Relaxed structures: amorphous SiO2/HfO2 with an oxide layer of 75% Mg and 25% Al

Each slab has the added oxide between SiO2 below and HfO2 above. Learned potentials melted, quenched and relaxed it. DFT then relaxed only its middle, for up to 12 steps.

A slab (Al2Hf24Mg6O105Si24), relaxed in r2SCAN:
161
Lattice="10.5 0 0 0 10.5 0 0 0 28" pbc="T T F"
O 4.412 6.795 5.17
O 7.144 5.593 5.271
O 6.762 8.245 5.31
O 9.366 8.758 5.318
O 7.743 0.365 5.504
O 1.712 7.989 5.5
O 1.966 5.513 5.706
Si 6.051 6.814 5.685
O 9.973 4.476 5.753
Si 2.872 6.86 5.891
Si 7.913 9.271 5.899
O 7.751 3.126 6.049
Si 8.308 4.665 6.075
Si 0.274 8.526 6.138
O 5.55 1.588 6.18
Si 7.18 1.645 6.379
Si 0.908 4.649 6.612
O 0.64 10.018 6.629
O 3.124 0.401 6.731
O 1.903 3.441 7.135
Si 4.538 0.977 7.298
O 5.881 6.712 7.297
O 10.245 7.582 7.338
O 8.402 5.485 7.472
O 3.268 7.054 7.468
O 7.734 9.245 7.548
Si 1.796 0.036 7.601
O 4.245 4.676 7.673
O 7.498 1.3 7.957
O 0.429 5.288 8.044
Si 3.195 3.532 8.147
Si 4.544 6.226 8.055
Si 9.655 6.299 8.123
O 5.365 10.351 8.148
O 4.045 2.17 8.256
O 1.057 1.199 8.495
Si 6.973 10.341 8.506
O 2.264 9.379 8.646
O 9.04 6.974 9.456
O 2.725 4.08 9.602
O 4.406 6.198 9.657
Mg 0.802 4.178 10.015
Si 0.66 0.915 10.055
O 7.302 10.183 10.06
O 9.911 10.403 10.091
O 9.47 4.583 10.156
Si 2.463 9.303 10.28
Si 8.956 5.955 10.729
O 4.008 9.074 10.69
O 1.939 0.26 10.798
O 0.274 2.317 10.844
Si 3.483 5.413 10.793
O 1.533 8.199 11.033
O 1.8 5.622 11.112
Si 8.59 10.284 11.059
O 4.209 4.233 11.653
O 7.641 5.886 11.673
O 9.981 6.667 11.797
O 8.615 1.202 11.881
O 3.824 6.743 11.896
Si 1.062 6.903 11.892
Si 4.631 8.2 11.923
O 6.195 8.083 12.052
O 8.654 9.107 12.104
Si 9.781 2.26 12.232
O 9.164 3.611 12.75
Al 7.827 4.677 13.002
Si 4.698 4 13.182
O 0.349 1.727 13.345
Hf 7.813 7.695 13.255
O 6.291 3.979 13.369
O 4.062 8.751 13.366
O 1.292 6.83 13.491
O 4.052 2.588 13.716
Mg 3.169 6.867 13.747
O 4.05 5.143 14.127
O 8.403 5.894 14.127
O 9.471 8.295 14.564
Mg 10.198 6.426 14.806
O 6.515 8.007 14.832
Si 0.78 1.835 14.892
Si 3.84 1.811 15.096
O 2.297 1.13 15.158
O 4.806 0.552 15.266
Hf 4.845 9.052 15.252
O 0.921 3.352 15.446
O 3.579 7.451 15.552
O 10.399 0.712 15.712
Mg 4.701 5.833 15.719
Al 9.832 9.502 15.721
O 3.819 2.799 16.427
O 0.757 5.961 16.744
O 0.724 9.056 16.87
O 8.643 9.152 16.994
O 3.297 9.304 17.028
Hf 1.959 4.042 17.144
O 3.286 5.622 17.131
O 5.972 5.838 17.12
O 8.556 5.918 17.07
O 5.866 9.004 17.102
O 6.507 2.478 17.214
Hf 1.95 0.314 17.344
Mg 7.329 4.381 17.326
Hf 2.271 7.456 17.26
Hf 7.372 7.57 17.448
O 1.488 2.18 17.668
Hf 4.735 2.381 18.377
O 8.851 3.586 18.423
O 3.672 0.671 18.499
Hf 9.994 5.837 18.503
O 9.133 0.702 18.606
Hf 9.925 9.24 18.648
Hf 4.706 9.322 18.64
Hf 7.681 1.962 18.718
Hf 4.682 5.692 18.719
Mg 10.445 2.378 18.77
O 3.57 3.914 18.783
O 3.605 7.512 18.784
O 0.855 4.292 18.918
O 0.853 7.46 18.974
O 8.787 7.552 18.965
O 1.032 0.059 19.081
O 6.12 7.495 19.133
O 6.156 0.611 19.156
O 6.143 3.985 19.157
O 10.165 2.243 20.74
O 10.164 5.742 20.74
O 10.164 9.242 20.74
O 4.911 2.244 20.764
O 4.91 5.744 20.763
O 4.91 9.243 20.764
O 2.193 2.236 20.95
O 7.438 2.246 20.948
O 2.192 5.738 20.947
O 7.437 5.743 20.948
O 2.193 9.239 20.95
O 7.435 9.244 20.95
Hf 1.079 0.488 21.228
Hf 6.323 0.494 21.245
Hf 1.079 3.988 21.225
Hf 6.323 3.993 21.246
Hf 1.078 7.489 21.226
Hf 6.323 7.492 21.246
Hf 3.658 2.237 22.347
Hf 8.915 2.243 22.328
Hf 3.657 5.738 22.345
Hf 8.915 5.742 22.328
Hf 3.659 9.237 22.347
Hf 8.914 9.242 22.328
O 4.953 0.491 22.72
O 10.206 0.492 22.696
O 4.954 3.991 22.721
O 10.209 3.989 22.696
O 4.954 7.489 22.721
O 10.208 7.493 22.695
O 2.51 0.487 22.768
O 7.767 0.495 22.763
O 2.511 3.988 22.763
O 7.769 3.994 22.764
O 2.51 7.487 22.764
O 7.769 7.492 22.762

A slab (Al2Hf24Mg6O105Si24), relaxed in r2SCAN:
161
Lattice="10.5 0 0 0 10.5 0 0 0 28" pbc="T T F"
O 4.008 6.889 5.232
O 0.987 2.714 5.37
O 1.86 5.415 5.358
O 1.375 8.033 5.416
O 0.278 0.039 5.562
O 5.607 4.732 5.602
O 6.736 7.254 5.617
Si 2.464 6.873 5.829
O 9.162 8.438 5.77
Si 5.41 6.345 5.926
O 5.872 1.86 5.953
Si 0.933 4.253 5.991
O 9.908 4.815 6.097
Si 0.179 8.973 6.069
Si 1.073 1.298 6.222
O 6.916 9.828 6.215
O 2.594 0.757 6.443
Si 6.163 3.413 6.419
O 7.766 3.491 6.438
Si 7.649 8.38 6.408
Si 6.219 0.589 6.95
Si 8.824 4.387 7.238
O 2.664 7.051 7.449
O 1.383 4.031 7.521
O 5.21 6.527 7.525
O 4.829 0.07 7.646
O 0.377 8.959 7.667
O 0.527 1.597 7.751
Si 3.307 0.58 7.898
O 5.564 3.476 7.92
O 8.032 5.595 7.917
O 7.77 8.082 8.018
O 7.292 1.156 8.062
Si 3.836 6.4 8.376
O 3.392 2.081 8.52
Si 0.557 3.048 8.5
O 9.531 3.603 8.478
O 3.46 4.846 8.498
Si 4.21 3.451 8.784
O 2.446 10.055 8.86
Si 7.882 6.814 8.963
Si 0.969 9.499 9.098
Si 7.544 0.676 9.586
O 4.013 7.189 9.739
O 9.201 6.96 9.8
O 6.624 6.716 9.948
O 0.349 0.24 9.954
O 1.108 3.159 10.024
O 1 8.269 10.111
O 8.47 9.899 10.102
O 0.868 5.739 10.238
O 6.154 0.415 10.334
O 8.554 1.758 10.288
O 4.427 3.215 10.506
Si 0.046 7.095 10.643
Si 9.521 0.498 10.798
Si 5.29 7.138 10.76
Si 0.525 4.354 10.997
O 5.352 8.613 11.43
O 9.573 4.08 11.491
Si 5.801 10.13 11.738
O 4.979 5.964 11.777
Si 4.585 2.282 11.946
O 4.567 0.654 12.112
Mg 3.48 4.729 12.102
O 10.154 7.286 12.166
Mg 7.901 4.249 12.262
O 9.731 0.644 12.363
O 1.476 4.619 12.359
O 6.06 2.799 12.535
O 3.475 2.852 12.942
O 6.947 10.04 12.891
O 7.541 6.009 12.999
Al 9.078 6.705 13.4
Al 9.64 1.849 13.62
O 8.18 2.837 13.727
Mg 5.735 6.012 13.671
Si 0.706 4.456 13.841
O 0.527 2.833 13.915
O 3.808 5.366 13.853
Si 6.605 2.696 14.135
O 9.909 5.324 14.07
Hf 8.047 9.803 14.548
O 8.996 8.044 14.629
O 9.494 0.656 14.933
Mg 2.721 2.928 14.852
O 6.021 4.032 14.851
O 1.486 7.717 14.902
O 6.313 1.359 14.985
Hf 3.219 6.686 15.031
O 5.062 7.428 14.977
O 1.678 4.725 15.125
O 7.045 9.662 16.235
Hf 0.142 7.712 16.28
O 1.505 2.337 16.437
O 4.066 2.486 16.458
Mg 0.303 4.147 16.726
O 3.817 5.71 16.671
Mg 5.702 8.064 16.713
Hf 0.054 0.958 16.809
O 9.424 2.615 16.757
Hf 5.361 4.281 16.81
O 9.863 5.969 16.81
O 9.828 9.48 16.791
O 4.398 9.642 16.774
Hf 5.621 0.817 16.914
O 6.812 5.461 17.229
O 6.44 2.736 17.464
O 1.805 7.688 17.609
O 1.726 0.421 17.974
Hf 2.802 2.438 18.084
O 7.111 7.825 18.083
O 1.68 4.286 18.188
Hf 8.385 6.116 18.232
Hf 3.08 9.423 18.235
Hf 8.256 9.406 18.196
O 7.039 0.559 18.337
Hf 8.2 2.443 18.308
Hf 2.792 5.952 18.354
O 9.55 0.826 18.646
O 4.21 0.843 18.667
O 4.225 4.198 18.677
O 9.123 4.243 18.777
O 4.131 7.683 18.752
O 9.553 7.786 18.752
O 3.037 2.491 20.372
O 8.287 2.494 20.36
O 3.037 5.99 20.372
O 8.291 5.996 20.357
O 3.033 9.498 20.372
O 8.287 9.505 20.357
O 0.319 2.495 20.563
O 5.565 2.492 20.566
O 0.319 5.992 20.559
O 5.565 5.995 20.558
O 0.316 9.496 20.565
O 5.563 9.495 20.559
Hf 9.702 0.747 20.845
Hf 9.704 4.243 20.842
Hf 9.706 7.744 20.841
Hf 4.448 0.744 20.855
Hf 4.452 4.243 20.852
Hf 4.45 7.744 20.852
Hf 7.042 2.493 21.948
Hf 7.041 5.995 21.942
Hf 7.04 9.495 21.944
Hf 1.788 2.492 21.957
Hf 1.788 5.99 21.956
Hf 1.786 9.493 21.958
O 3.084 0.743 22.333
O 8.336 0.747 22.32
O 3.085 4.239 22.328
O 8.335 4.245 22.313
O 3.086 7.742 22.328
O 8.338 7.747 22.31
O 0.641 0.745 22.379
O 5.895 0.742 22.377
O 0.64 4.244 22.379
O 5.896 4.247 22.373
O 0.643 7.741 22.373
O 5.897 7.746 22.372

A slab (Al2Hf24Mg6O105Si24), relaxed in r2SCAN:
161
Lattice="10.5 0 0 0 10.5 0 0 0 28" pbc="T T F"
O 7.545 0.778 5.262
O 10.329 0.141 5.378
O 1.851 8.677 5.49
O 4.796 1.503 5.606
O 2.401 5.958 5.708
O 2.276 0.732 5.756
O 6.737 3.185 5.774
Si 8.825 0.057 5.99
Si 6.364 1.635 6.019
O 4.416 7.71 5.991
O 8.548 8.969 5.985
Si 2.773 7.508 6.143
Si 1.202 10.078 6.083
O 6.147 5.694 6.186
O 2.776 3.269 6.266
Si 3.366 1.736 6.373
O 0.393 4.509 6.722
Si 2.027 4.667 6.675
Si 6.69 4.343 6.886
O 9.346 6.672 6.926
Si 5.548 6.995 6.947
Si 8.456 7.984 7.251
O 8.212 4.478 7.429
O 8.913 0.657 7.522
Si 9.656 5.201 7.537
O 6.854 7.806 7.459
O 6.475 1.238 7.601
O 2.497 7.604 7.743
O 0.888 9.844 7.674
O 3.584 1.217 7.888
O 5.593 3.934 8.028
O 2.55 5.073 8.164
O 4.798 6.534 8.307
Si 7.773 1.135 8.585
O 9.142 8.653 8.556
Si 3.217 6.475 8.653
O 1.395 2.306 8.922
Si 0.05 9.358 8.976
O 10.115 5.268 9.085
Si 2.864 1.843 9.202
O 8.565 2.323 9.499
Si 5.192 3.801 9.63
O 7.252 0.075 9.698
O 3.8 3.067 9.739
O 0.873 8.217 9.764
O 10.221 10.45 10.109
Mg 0.129 1.854 10.192
O 2.769 6.517 10.176
O 6.317 2.869 10.346
O 2.944 0.708 10.393
Si 9.849 5.105 10.631
Si 7.822 3.224 10.721
O 8.225 4.821 10.707
O 5.21 5.054 10.695
Si 1.446 7.184 10.821
Si 6.676 10.145 11.131
O 10.422 3.714 11.242
O 6.393 8.546 11.296
O 0.167 6.291 11.351
O 5.32 0.428 11.52
Si 3.747 0.763 11.791
O 2.128 7.842 12.084
Mg 9.878 10.287 12.092
O 8.227 2.729 12.211
O 0.094 1.542 12.261
Si 4.824 5.256 12.272
O 7.842 10.409 12.273
O 3.259 5.032 12.544
O 3.577 2.123 12.566
Si 9.851 2.896 12.627
O 5.44 6.636 12.806
Si 6.277 7.989 12.829
O 3.099 10.146 12.801
Si 1.994 8.992 13.156
Al 3.48 3.556 13.447
O 5.34 4.068 13.422
O 0.447 9.342 13.424
O 7.74 7.864 13.557
O 5.632 9.163 13.789
O 9.957 3.757 13.934
Hf 7.425 10.27 14.288
O 9.019 0.858 14.63
O 2.554 8.469 14.57
O 2.441 3.59 14.833
Mg 4.01 9.672 14.788
O 6.32 1.318 14.988
Mg 0.652 4.758 14.99
Hf 6.62 3.599 15.124
O 7.268 5.41 15.19
O 10.224 6.704 15.256
Hf 8.311 7.05 15.381
Mg 0.798 8.401 15.374
O 3.573 1.008 15.545
O 7.881 9.087 15.877
Al 2.46 2.273 15.99
O 5.136 3.39 16.421
Hf 9.595 0.994 16.483
O 0.757 2.102 16.46
O 7.965 3.066 16.587
Hf 5.248 1.046 16.674
O 4.866 9.558 16.689
O 0.092 9.768 16.67
O 1.051 4.679 16.923
O 2.072 7.974 17.062
O 7.666 0.632 17.468
O 8.013 7.185 17.465
O 2.929 2.438 17.719
Hf 1.953 6.129 17.874
Hf 7.796 9.137 18
O 3.986 6.577 18.108
Hf 0.785 3.164 18.335
Hf 4.254 8.498 18.338
O 9.696 1.881 18.446
Hf 4.51 3.604 18.442
Hf 0.834 8.911 18.399
O 5.668 1.878 18.472
Hf 7.717 2.597 18.495
O 0.262 6.977 18.527
Mg 8.951 6.136 18.723
O 6.357 4.285 18.952
O 9.671 4.369 18.978
O 2.588 4.503 19.029
O 6.077 9.264 18.964
O 9.496 9.537 18.994
O 2.68 9.598 18.988
O 0.922 3.079 20.619
O 4.423 3.079 20.616
O 7.926 3.081 20.614
O 0.915 8.33 20.611
O 4.424 8.329 20.611
O 7.934 8.331 20.611
O 0.922 0.357 20.806
O 4.424 0.354 20.807
O 7.925 0.357 20.803
O 0.921 5.605 20.808
O 4.422 5.604 20.808
O 7.923 5.607 20.803
Hf 2.67 4.49 21.101
Hf 6.173 4.49 21.098
Hf 9.671 4.488 21.099
Hf 2.671 9.743 21.095
Hf 6.176 9.742 21.093
Hf 9.674 9.738 21.097
Hf 0.922 1.823 22.201
Hf 4.424 1.826 22.198
Hf 7.925 1.824 22.197
Hf 0.92 7.077 22.196
Hf 4.423 7.076 22.195
Hf 7.925 7.076 22.194
O 2.673 0.677 22.622
O 6.174 0.677 22.621
O 9.673 0.673 22.624
O 2.673 3.119 22.574
O 6.175 3.118 22.569
O 9.669 3.116 22.573
O 2.671 5.93 22.623
O 6.173 5.929 22.622
O 9.67 5.925 22.623
O 2.669 8.37 22.563
O 6.176 8.369 22.563
O 9.674 8.368 22.574

A slab (Al2Hf24Mg6O105Si24), relaxed in r2SCAN:
161
Lattice="10.5 0 0 0 10.5 0 0 0 28" pbc="T T F"
O 3.939 5.173 5.184
O 6.318 6.711 5.161
O 8.316 8.392 5.34
O 1.421 1.264 5.415
O 9.181 1.003 5.481
O 1.202 4.577 5.479
O 3.978 0.631 5.616
O 5.67 9.144 5.648
O 0.269 9.429 5.616
O 8.992 4.563 5.678
O 10.44 6.802 5.687
O 6.534 1.057 5.84
Si 5.37 5.598 5.853
Si 6.825 8.054 5.922
Si 0.126 0.5 5.998
O 6.305 4.277 6.009
Si 9.786 8.22 6.046
Si 2.709 4.539 6.072
Si 10.389 5.257 6.16
Si 5.329 0.082 6.29
Si 2.78 1.459 6.284
O 3.137 3.019 6.369
Si 7.97 1.132 6.562
Si 7.769 4.099 6.667
O 8.038 2.604 7.198
O 4.993 6.322 7.253
O 2.613 5.385 7.456
O 0.086 0.824 7.611
O 7.034 8.044 7.551
O 9.595 8.329 7.661
O 8.042 10.459 7.674
O 2.591 0.856 7.785
O 10.423 5.112 7.794
O 5.168 0.045 7.913
O 7.86 4.992 8.017
Si 8.206 8.943 8.24
Si 3.793 6.082 8.296
Si 1.27 0.757 8.712
Si 9.235 4.966 8.886
O 3.531 7.52 8.868
O 3.782 4.642 9.313
Si 4.54 0.329 9.396
O 4.374 1.952 9.454
O 1.819 2.337 9.484
O 9.5 3.545 9.672
O 3.033 9.995 9.691
Si 3.267 3.104 9.785
O 8.237 8.978 9.848
O 0.293 0.121 9.887
O 9.551 6.141 9.933
Si 2.887 8.38 10.074
Mg 9.905 8.041 10.243
O 1.391 7.885 10.268
O 5.383 10.274 10.642
Si 9.895 0.64 11.178
Si 10.017 3.451 11.213
Mg 0.802 6.201 11.226
O 8.236 1.088 11.261
O 3.892 8.082 11.305
O 5.329 5.39 11.43
O 3.511 3.336 11.454
Mg 7.102 9.824 11.515
O 0.721 4.379 11.633
O 0.096 1.984 11.652
O 6.124 2.84 11.816
Si 4.972 3.945 12.044
O 8.65 3.619 12.089
O 10.017 9.895 12.139
Si 7.635 2.385 12.232
O 10.152 7.393 12.242
Mg 4.324 9.659 12.477
Hf 4.301 6.598 12.638
O 2.331 6.12 12.713
Mg 2.178 4.118 12.894
Si 9.503 8.626 13.059
O 7.911 8.775 13.103
O 5.858 10.427 13.33
O 4.446 4.468 13.54
O 2.881 8.92 13.614
O 7.581 1.866 13.732
Mg 1.459 7.56 13.665
O 5.426 7.663 13.727
Si 6.326 1.063 14.447
O 10.428 8.624 14.376
O 2.077 3.367 14.636
O 5.142 2.097 14.779
Hf 6.595 8.752 14.998
O 1.883 0.712 15.09
Hf 2.683 9.481 15.494
O 6.976 0.141 15.588
Hf 4.26 3.715 15.586
Si 1.661 2.191 15.671
O 1.721 7.49 15.697
O 8.36 8.003 15.753
O 4.59 9.56 15.91
Al 10.218 7.823 15.96
O 0.264 2.268 16.457
O 3.009 2.419 16.698
O 6.041 7.705 16.697
O 5.672 4.077 16.775
O 3.62 5.58 16.758
O 9.866 6.281 16.827
Al 2.642 6.963 17.213
O 10.48 9.086 17.15
O 2.822 8.839 17.568
Hf 7.953 7.504 17.693
O 7.914 1.967 17.803
Hf 4.975 8.978 17.939
Hf 9.927 2.072 18.278
Hf 5.216 5.339 18.282
O 7.084 5.916 18.326
O 7.044 9.358 18.308
O 1.292 3.656 18.541
O 1.521 6.922 18.549
O 1.525 0.637 18.627
Hf 0.031 5.511 18.561
Hf 2.675 2.354 18.689
Hf 1.042 9.128 18.7
O 4.856 0.34 18.854
O 4.384 7.218 18.875
Hf 7.053 0.767 18.954
O 4.168 3.699 19.103
O 9.381 3.843 19.073
O 9.445 7.234 19.137
O 9.235 0.331 19.153
O 0.331 1.987 20.705
O 5.582 1.988 20.707
O 0.332 5.496 20.703
O 5.582 5.493 20.706
O 0.333 8.994 20.704
O 5.582 8.994 20.706
O 3.054 1.997 20.9
O 8.304 1.998 20.9
O 3.055 5.496 20.901
O 8.303 5.497 20.899
O 3.054 8.996 20.899
O 8.306 8.995 20.9
Hf 4.17 0.246 21.189
Hf 9.42 0.247 21.188
Hf 4.169 3.747 21.193
Hf 9.417 3.748 21.189
Hf 4.169 7.248 21.19
Hf 9.42 7.247 21.187
Hf 1.584 1.994 22.289
Hf 6.834 1.994 22.291
Hf 1.583 5.496 22.289
Hf 6.834 5.496 22.291
Hf 1.584 8.995 22.289
Hf 6.836 8.995 22.29
O 0.29 0.246 22.661
O 2.731 0.246 22.713
O 5.542 0.247 22.662
O 7.982 0.245 22.713
O 0.291 3.748 22.659
O 2.731 3.746 22.717
O 5.541 3.746 22.664
O 7.982 3.747 22.716
O 0.29 7.248 22.661
O 2.731 7.245 22.714
O 5.541 7.25 22.662
O 7.983 7.244 22.715

A slab (Al2Hf24Mg6O105Si24), relaxed in r2SCAN:
161
Lattice="10.5 0 0 0 10.5 0 0 0 28" pbc="T T F"
O 1.486 5.811 5.088
O 2.027 2.975 5.344
O 1.448 0.438 5.382
O 0.643 8.482 5.444
O 9.312 0.175 5.763
O 3.98 1.221 5.759
O 10.128 4.132 5.841
Si 1.259 4.335 5.801
O 6.756 0.891 5.925
Si 1.515 7.2 5.997
O 5.111 9.277 6.006
Si 0.287 9.986 6.004
Si 2.407 1.551 6.078
O 3.102 7.544 6.211
Si 5.26 0.381 6.33
Si 8.188 0.898 6.737
Si 4.492 8.036 6.889
O 7.865 5.227 7.018
O 8.543 2.497 7.064
Si 9.067 4.085 7.096
O 5.612 6.841 7.084
O 1.867 4.511 7.304
O 0.76 6.857 7.403
O 0.387 9.993 7.627
O 2.063 1.444 7.708
O 5.217 0.581 7.931
Si 6.961 6.324 7.883
O 8.077 10.421 8.082
Si 0.943 5.465 8.224
O 10.018 4.666 8.347
O 7.754 7.709 8.316
O 4.125 8.691 8.346
Si 0.948 0.635 8.628
O 10.342 1.792 8.956
Si 7.722 9.157 9.043
Si 4.861 9.972 9.039
O 6.725 5.487 9.283
O 1.463 5.637 9.722
O 6.247 9.398 9.65
O 8.23 3.246 9.813
O 1.371 0.073 10.047
O 4.046 0.159 10.213
Si 9.513 2.32 10.233
O 8.731 9.084 10.301
Si 7.594 4.634 10.368
O 1.41 8.062 10.552
O 8.868 5.447 10.94
O 8.873 1.078 11.005
Si 1.7 6.551 11.041
O 0.018 3.036 11.302
Si 1.335 9.496 11.255
O 6.524 4.328 11.566
Si 8.973 10.075 11.562
O 3.093 6.273 11.686
Si 3.823 0.291 11.816
O 10.457 9.692 12.111
O 3.365 1.749 12.222
O 0.541 6.324 12.231
O 2.634 9.73 12.182
Mg 4.76 5.8 12.28
Si 9.467 5.905 12.365
O 5.221 10.41 12.535
O 7.824 10.073 12.684
Si 0.261 3.197 12.887
O 8.463 6.952 12.995
O 6.634 2.062 13.148
Si 6.295 3.656 13.089
O 1.744 3.789 13.219
O 4.697 3.989 13.183
Si 6.57 0.396 13.285
O 9.784 4.507 13.342
Al 3.293 2.931 13.458
O 5.606 7.037 13.45
O 10.44 1.891 13.759
O 7.094 4.653 14.077
Al 7.161 6.587 14.269
Mg 1.589 5.366 14.4
O 6.414 10.446 14.821
O 2.954 6.534 15.005
Hf 4.451 7.837 15.033
O 3.349 2.44 15.098
O 3.703 9.627 15.139
Mg 8.833 4.408 15.15
O 9.326 10.314 15.243
Si 9.861 1.382 15.268
O 8.648 6.405 15.375
Mg 4.531 0.858 15.542
O 8.652 2.479 15.481
Mg 9.777 8.236 15.495
O 6.343 7.365 15.833
O 1.23 4.671 16.263
O 0.563 1.549 16.373
O 0.87 7.853 16.63
Hf 7.47 10.13 16.614
O 6.098 1.384 16.869
Hf 2.43 2.871 16.994
O 6.481 4.571 17.049
Mg 2.508 9.66 16.979
O 3.603 4.576 17.134
O 8.945 4.556 17.144
O 3.718 7.911 17.054
O 8.64 8.372 17.115
O 3.378 1.008 17.194
Hf 2.364 6.295 17.175
Hf 7.701 6.33 17.29
O 8.576 0.985 17.51
Hf 7.591 2.852 17.515
O 6.157 9.566 18.005
O 0.985 9.912 18.266
O 0.997 2.889 18.501
Hf 10.257 8.21 18.514
Hf 10.311 1.007 18.567
Hf 4.88 1.127 18.585
Hf 5.052 4.614 18.562
Hf 10.343 4.565 18.6
O 0.972 6.253 18.639
O 6.179 6.506 18.628
Hf 4.929 8.103 18.669
O 3.689 2.825 18.95
O 6.188 2.842 18.944
O 3.663 6.318 19.036
O 8.951 6.415 18.963
O 8.977 2.909 19.077
O 3.824 9.829 19.116
O 9.164 9.815 19.186
O 4.905 1.096 20.71
O 10.152 1.106 20.698
O 4.909 4.599 20.708
O 10.154 4.603 20.702
O 4.91 8.091 20.713
O 10.157 8.1 20.703
O 2.379 1.091 20.894
O 7.625 1.106 20.902
O 2.379 4.591 20.896
O 7.627 4.608 20.907
O 2.383 8.09 20.901
O 7.627 8.103 20.905
Hf 3.495 2.843 21.187
Hf 8.741 2.856 21.187
Hf 3.497 6.339 21.191
Hf 8.743 6.355 21.191
Hf 3.495 9.842 21.192
Hf 8.74 9.855 21.185
Hf 0.905 1.094 22.282
Hf 6.157 1.101 22.295
Hf 0.906 4.591 22.285
Hf 6.156 4.601 22.297
Hf 0.907 8.092 22.286
Hf 6.158 8.099 22.3
O 2.054 2.84 22.709
O 4.862 2.851 22.665
O 7.305 2.852 22.718
O 10.113 2.851 22.658
O 2.052 6.339 22.71
O 4.859 6.343 22.673
O 10.111 6.349 22.664
O 7.305 6.355 22.723
O 2.05 9.841 22.709
O 4.859 9.848 22.671
O 7.302 9.852 22.715
O 10.11 9.855 22.656

A slab (Al2Hf24Mg6O105Si24), relaxed in r2SCAN:
161
Lattice="10.5 0 0 0 10.5 0 0 0 28" pbc="T T F"
O 3.78 10.468 5.11
O 1.109 0.936 5.189
O 9.047 0.356 5.399
O 6.567 9.819 5.369
O 8.426 7.992 5.527
Si 2.573 0.771 5.869
Si 8.095 9.594 5.901
Si 10.237 1.318 6.024
O 10.096 2.97 6.034
O 6.473 6.124 6.026
Si 5.128 10.182 6.034
O 3.135 2.263 6.208
O 8.878 5.301 6.273
Si 7.968 6.648 6.383
O 5.051 3.951 6.553
O 5.435 1.147 6.716
O 4.681 8.892 6.919
Si 4.541 2.48 7.004
Si 9.962 4.317 6.996
Si 5.628 5.337 7.176
O 0.673 5.413 7.275
O 2.347 10.496 7.305
O 8.275 9.634 7.513
O 10.433 0.871 7.578
O 2.32 7.533 7.694
O 4.578 6.407 7.784
Si 3.906 7.888 7.933
O 7.896 7.128 7.952
Si 0.96 6.769 8.169
O 10.276 7.886 8.157
Si 1.273 0.52 8.409
O 9.624 3.639 8.443
O 6.603 4.826 8.375
Si 8.754 8.41 8.465
O 4.354 2.448 8.61
O 1.803 1.911 9.072
O 4.272 8.417 9.405
Si 3.091 2.701 9.567
O 2.759 4.285 9.578
O 1.097 9.964 9.621
O 1.183 6.314 9.692
Si 9.183 3.624 10.004
Si 6.698 5.202 9.95
O 8.527 8.861 9.992
O 6.226 6.716 10.242
O 8.27 2.314 10.323
O 8.246 4.928 10.365
Si 2.382 5.576 10.433
Si 4.861 7.513 10.609
O 5.692 4.268 10.838
O 3.709 6.37 10.908
O 3.692 2.357 11.026
O 0.021 3.635 10.953
Si 1.298 9.675 11.283
Si 8.719 9.381 11.524
Si 4.968 3.124 11.695
O 1.859 8.237 11.685
Si 7.661 1.846 11.781
O 2.121 0.348 11.931
O 7.915 0.251 11.882
O 6.023 1.93 11.932
O 1.819 5.292 11.944
O 5.063 8.414 11.879
O 10.242 9.707 11.882
Si 0.584 4.271 12.343
O 8.179 8.198 12.499
O 8.224 2.913 12.844
Mg 2.615 6.958 12.815
Mg 3.619 0.663 12.966
O 4.243 3.66 13.045
O 9.972 5.092 13.097
O 1.407 3.274 13.345
Al 8.441 4.477 13.643
Al 4.909 8.528 13.578
O 7.388 5.903 13.732
Si 7.818 7.476 13.902
Si 2.942 3.312 14.031
O 4.819 10.167 14.049
O 3.921 7.226 14.186
O 3.103 1.781 14.52
O 6.394 8.087 14.487
O 8.874 7.914 15.045
Mg 9.751 9.777 15.001
O 3.057 4.447 15.126
O 8.127 0.45 15.272
O 0.539 0.748 15.279
Mg 10.187 2.518 15.3
O 8.731 3.913 15.251
Mg 5.433 6.354 15.252
Mg 6.262 9.982 15.373
Hf 2.215 1.002 16.317
O 1.271 2.913 16.592
O 7.03 6.061 16.694
O 4.628 9.098 16.79
O 1.973 9.466 16.823
O 4.383 6.032 16.915
O 1.841 6.14 16.995
O 9.701 9.415 17.018
O 3.81 2.425 17.073
Hf 8.343 4.408 17.146
O 9.589 6.009 17.081
O 7.156 9.366 17.098
Hf 8.365 0.585 17.236
O 9.24 2.448 17.154
Hf 2.868 4.332 17.158
Hf 8.344 7.69 17.288
Hf 3.057 7.797 17.306
O 6.588 1.071 17.977
O 6.613 3.994 18.161
O 1.474 0.931 18.3
Hf 5.184 2.389 18.52
Hf 0.297 2.591 18.516
Hf 5.685 5.901 18.462
Hf 0.477 6.076 18.546
Hf 5.601 9.427 18.474
Hf 0.557 9.568 18.509
O 1.502 4.252 18.73
O 6.822 7.581 18.73
O 1.615 7.841 18.8
O 4.203 4.304 18.933
O 9.538 0.655 19.002
O 9.447 4.269 18.954
O 4.272 7.731 18.965
O 9.562 7.747 18.966
O 4.347 0.587 19.054
O 0.182 2.467 20.631
O 5.435 2.467 20.637
O 0.185 5.963 20.629
O 5.434 5.969 20.637
O 0.184 9.464 20.631
O 5.437 9.464 20.635
O 2.909 2.47 20.833
O 8.155 2.468 20.825
O 2.908 5.971 20.831
O 8.157 5.971 20.824
O 2.907 9.472 20.833
O 8.159 9.468 20.825
Hf 4.023 0.72 21.124
Hf 9.272 0.72 21.113
Hf 4.024 4.221 21.122
Hf 9.272 4.219 21.111
Hf 4.021 7.722 21.123
Hf 9.273 7.719 21.112
Hf 1.436 2.469 22.217
Hf 6.689 2.467 22.219
Hf 1.435 5.967 22.217
Hf 6.691 5.969 22.218
Hf 1.434 9.468 22.218
Hf 6.691 9.465 22.219
O 0.143 0.718 22.586
O 2.583 0.72 22.648
O 5.397 0.718 22.593
O 7.838 0.718 22.64
O 0.142 4.219 22.585
O 2.584 4.219 22.645
O 5.396 4.221 22.594
O 7.836 4.219 22.637
O 0.142 7.719 22.586
O 2.581 7.719 22.646
O 5.395 7.723 22.593
O 7.839 7.717 22.642
